Relaxed surfaces of Pt5AgP (P4/mmm)

Miller indices refer to the conventional cell with roughly a = 3.9 Å, c = 7.0 Å. A slab's termination, or an adsorbate's site, needn't be the most stable one. Unless it was free, the lattice is the bulk crystal's, which may come from another functional.

A (001) slab (4 Ag, 4 P and 20 Pt atoms), relaxed in r2SCAN+rVV10 with the first 10 atoms held:
28
Lattice="5.5243 0 0 0 5.5243 0 0 0 28.4662" pbc="T T F"
Pt 1.381 1.381 12.808
Pt 4.143 1.381 12.808
Pt 1.381 4.143 12.808
Pt 4.143 4.143 12.808
P 0 0 14.233
P 2.762 2.762 14.233
Pt 1.381 1.381 15.659
Pt 4.143 1.381 15.659
Pt 1.381 4.143 15.659
Pt 4.143 4.143 15.659
P 0 0 7.609
Pt 1.435 1.435 8.638
Pt 4.089 1.435 8.638
Pt 1.435 4.089 8.638
Pt 4.089 4.089 8.638
Ag 2.762 0 10.69
Ag 0 2.762 10.69
Pt 2.762 2.762 10.719
Pt 0 0 10.759
Pt 0 0 17.747
Pt 2.762 2.762 17.707
Ag 2.762 0 17.776
Ag 0 2.762 17.776
Pt 1.327 1.327 19.828
Pt 4.197 1.327 19.828
Pt 1.327 4.197 19.828
Pt 4.197 4.197 19.828
P 2.762 2.762 20.858

A (001) slab (2 Ag, 2 P and 10 Pt atoms), relaxed in r2SCAN+rVV10 with the first 5 atoms held:
14
Lattice="3.9063 0 0 0 3.9063 0 0 0 27.0407" pbc="T T F"
Pt 1.953 0 12.808
Pt 0 1.953 12.808
P 0 0 14.233
Pt 1.953 0 15.659
Pt 0 1.953 15.659
P 0 0 7.324
Pt 1.953 0 8.586
Pt 0 1.953 8.586
Pt 0 0 10.735
Ag 1.953 1.953 10.686
Pt 0 0 17.744
Ag 1.953 1.953 17.736
Pt 1.953 0 19.718
Pt 0 1.953 19.718

A (111) slab (4 Ag, 4 P and 20 Pt atoms), relaxed in r2SCAN+rVV10 with the first 11 atoms held:
28
Lattice="5.5243 0 0 2.7622 7.556 0 0 0 23.9195" pbc="T T F"
Pt 2.762 5.537 10.292
Ag 5.524 5.537 10.292
Pt 1.381 3.085 10.813
Pt 4.143 3.085 10.813
P 5.524 1.254 11.578
Pt 4.143 6.978 12.342
Pt 6.905 6.978 12.342
Ag 2.762 4.527 12.863
Pt 5.524 4.527 12.863
Pt 1.381 2.076 13.384
Pt 4.143 2.076 13.384
Ag 2.762 7.33 7.396
Pt 5.524 7.356 7.637
Pt 1.34 2.189 7.85
Pt 4.185 2.189 7.85
Pt 4.221 4.992 7.814
Pt 6.828 4.992 7.814
P 2.762 3.614 8.924
Pt 1.396 0.434 9.878
Pt 4.128 0.434 9.878
P 2.762 0.182 14.137
Pt 4.162 5.846 14.975
Pt 6.887 5.846 14.975
Pt 2.762 3.46 15.412
Ag 5.524 3.466 15.633
Pt 1.413 1.046 15.89
Pt 4.112 1.046 15.89
P 2.762 6.902 16.479

A (112) slab (5 Ag, 5 P and 25 Pt atoms), relaxed in r2SCAN+rVV10:
35
Lattice="5.5243 0 0 0 8.9433 0 0 0 23.4999" pbc="T T F"
Ag 2.762 5.546 7.205
Pt 1.357 3.063 7.311
Pt 4.167 3.063 7.311
P 2.762 1.077 7.442
Pt 0 5.532 7.453
Pt 1.396 8.008 7.632
Pt 4.128 8.008 7.632
Pt 1.375 1.314 9.386
Pt 4.149 1.314 9.386
P 0 8.282 9.526
Ag 0 3.819 9.624
Pt 2.762 3.863 9.6
Pt 1.385 6.287 9.801
Pt 4.139 6.287 9.801
Pt 1.382 8.556 11.513
Pt 4.142 8.556 11.513
Pt 0 2.118 11.75
Ag 2.762 2.118 11.75
P 2.762 6.59 11.75
Pt 1.382 4.624 11.987
Pt 4.142 4.624 11.987
Pt 1.385 6.893 13.698
Pt 4.139 6.893 13.698
Ag 0 0.418 13.876
Pt 2.762 0.374 13.9
P 0 4.898 13.974
Pt 1.375 2.923 14.114
Pt 4.149 2.923 14.114
Pt 1.396 5.172 15.868
Pt 4.128 5.172 15.868
Pt 0 7.649 16.047
P 2.762 3.16 16.058
Pt 1.357 1.174 16.189
Pt 4.167 1.174 16.189
Ag 2.762 7.634 16.295

A (113) slab (12 Ag, 12 P and 60 Pt atoms), relaxed in r2SCAN+rVV10 with the first 38 atoms held:
84
Lattice="11.0486 0 0 2.7622 10.8688 0 0 0 25.1242" pbc="T T F"
Pt 4.143 6.957 10.582
Pt 6.905 6.957 10.582
Pt 9.668 6.957 10.582
Pt 12.43 6.957 10.582
P 2.762 8.932 10.775
P 8.286 8.932 10.775
Pt 1.381 0.039 10.968
Pt 4.143 0.039 10.968
Pt 6.905 0.039 10.968
Pt 9.668 0.039 10.968
Pt 2.762 2.445 11.668
Ag 5.524 2.445 11.668
Pt 8.286 2.445 11.668
Ag 11.049 2.445 11.668
Pt 1.381 4.851 12.369
Pt 4.143 4.851 12.369
Pt 6.905 4.851 12.369
Pt 9.668 4.851 12.369
P 5.524 6.827 12.562
P 11.049 6.827 12.562
Pt 4.143 8.802 12.755
Pt 6.905 8.802 12.755
Pt 9.668 8.802 12.755
Pt 12.43 8.802 12.755
Ag 2.762 0.339 13.456
Pt 5.524 0.339 13.456
Ag 8.286 0.339 13.456
Pt 11.049 0.339 13.456
Pt 1.381 2.745 14.156
Pt 4.143 2.745 14.156
Pt 6.905 2.745 14.156
Pt 9.668 2.745 14.156
P 2.762 4.721 14.349
P 8.286 4.721 14.349
Pt 4.143 6.696 14.543
Pt 6.905 6.696 14.543
Pt 9.668 6.696 14.543
Pt 12.43 6.696 14.543
P 11.052 2.732 7.354
Pt 1.505 4.418 7.559
Pt 4.176 4.4 7.629
Pt 6.863 4.38 7.631
Pt 9.538 4.403 7.559
Ag 5.526 6.813 7.913
Ag 11.05 6.782 7.89
Pt 8.285 6.738 8.162
Pt 2.766 6.76 8.162
Pt 4.162 9.108 8.831
Pt 6.906 9.088 8.814
Pt 9.66 9.055 8.801
Pt 12.433 9.076 8.821
P 8.227 0.138 9.012
P 2.822 0.158 9.008
Pt 1.4 2.078 9.109
Pt 4.166 2.117 9.135
Pt 6.884 2.104 9.134
Pt 9.65 2.062 9.103
Pt 5.522 4.563 9.926
Pt 11.048 4.596 9.901
Ag 2.764 4.533 9.952
Ag 8.282 4.526 9.951
Ag 2.76 9.12 15.172
Pt 5.525 9.058 15.223
Ag 8.291 9.127 15.173
Pt 11.051 9.09 15.198
Pt 1.362 0.706 16.015
Pt 4.161 0.722 16.021
Pt 6.927 0.681 15.99
Pt 9.645 0.667 15.989
P 5.584 2.646 16.112
P 10.989 2.627 16.116
Pt 1.362 4.545 16.293
Pt 4.14 4.577 16.304
Pt 6.913 4.598 16.323
Pt 9.667 4.565 16.31
Pt 2.759 6.893 16.962
Pt 8.288 6.915 16.962
Ag 11.047 6.84 17.211
Ag 5.523 6.871 17.234
Pt 9.71 9.273 17.494
Pt 12.397 9.253 17.495
Pt 4.019 9.235 17.566
Pt 7.035 9.25 17.565
P 2.759 0.052 17.77
